Relaxed surfaces of Tb3Au3GeSb3 (R3c)

Miller indices refer to the conventional cell with roughly a = 13.7 Å, c = 8.4 Å. A slab's termination, or an adsorbate's site, needn't be the most stable one. Unless it was free, the lattice is the bulk crystal's, which may come from another functional.

A (11-20) slab (12 Au, 4 Ge, 12 Sb and 12 Tb atoms), relaxed in r2SCAN:
40
Lattice="8.562 0 0 -2.763 7.9584 0 0 0 29.4007" pbc="T T F"
Sb -0.552 2.042 8.06
Sb 0.551 6.774 8.823
Au -2.217 7.67 8.893
Tb 6.628 4.777 9.173
Au 0.841 3.962 9.535
Tb 3.487 7.823 9.618
Sb 3.45 4.597 9.776
Tb 2.174 1.477 10.498
Au 5.136 2.565 10.466
Ge -0.837 2.493 11.078
Ge -2.252 6.601 11.367
Tb 0.768 5.492 12.015
Au 3.75 6.329 12.071
Sb 4.809 0.604 12.429
Tb 5.148 3.958 13.005
Au -0.636 7.915 13.001
Sb 2.015 2.653 13.506
Tb 7.876 0.446 13.723
Au -0.589 3.435 13.767
Sb -1.433 5.923 14.707
Sb 2.848 5.923 14.694
Au 3.692 3.435 15.633
Tb 3.595 0.446 15.678
Sb 6.296 2.653 15.895
Tb 0.867 3.958 16.396
Au 3.645 7.915 16.4
Sb 0.528 0.604 16.972
Au -0.531 6.329 17.329
Tb 5.049 5.492 17.386
Ge 2.029 6.601 18.034
Ge 3.444 2.493 18.323
Tb 6.455 1.477 18.902
Au 0.855 2.565 18.934
Sb -0.831 4.597 19.625
Tb -0.794 7.823 19.783
Au 5.122 3.962 19.865
Tb 2.347 4.777 20.228
Au 2.064 7.67 20.508
Sb 4.832 6.774 20.578
Sb 3.729 2.042 21.34

A (11-20) slab (12 Au, 4 Ge, 12 Sb and 12 Tb atoms), relaxed in r2SCAN with the first 15 atoms held:
40
Lattice="8.562 0 0 -2.763 7.9584 0 0 0 28.5993" pbc="T T F"
Tb 0.857 5.444 12.115
Au 3.781 6.472 12.073
Sb 4.776 0.653 12.389
Au -0.673 7.898 12.834
Tb 4.991 3.907 12.987
Sb 1.953 2.646 13.515
Au -0.723 3.422 13.709
Tb 7.873 0.449 13.905
Sb -1.378 5.948 14.706
Sb 2.903 5.948 14.695
Tb 3.592 0.449 15.496
Au 3.558 3.422 15.692
Sb 6.234 2.646 15.886
Tb 0.71 3.907 16.413
Au 3.608 7.898 16.567
Sb 5.555 2.068 7.502
Sb -0.104 1.931 7.587
Sb 0.44 6.625 8.736
Tb 6.511 4.699 8.76
Au -2.341 7.657 8.984
Tb 3.297 7.702 9.405
Au 0.724 3.749 9.555
Sb 3.315 4.591 9.94
Tb 2.394 1.392 10.284
Au 5.116 2.469 10.278
Ge 7.315 3.58 11.221
Ge 6.272 6.499 11.296
Sb 0.48 0.642 17.035
Tb 5.084 5.475 17.277
Au -0.511 6.42 17.309
Ge 1.946 6.681 18.01
Ge 3.516 2.527 18.485
Tb 6.46 1.519 18.99
Au 0.988 2.584 19.06
Sb -0.815 4.578 19.597
Au 5.065 4.151 19.802
Tb -0.917 7.798 19.829
Tb 2.309 4.984 20.228
Au 1.867 7.779 20.569
Sb 4.799 6.866 20.728
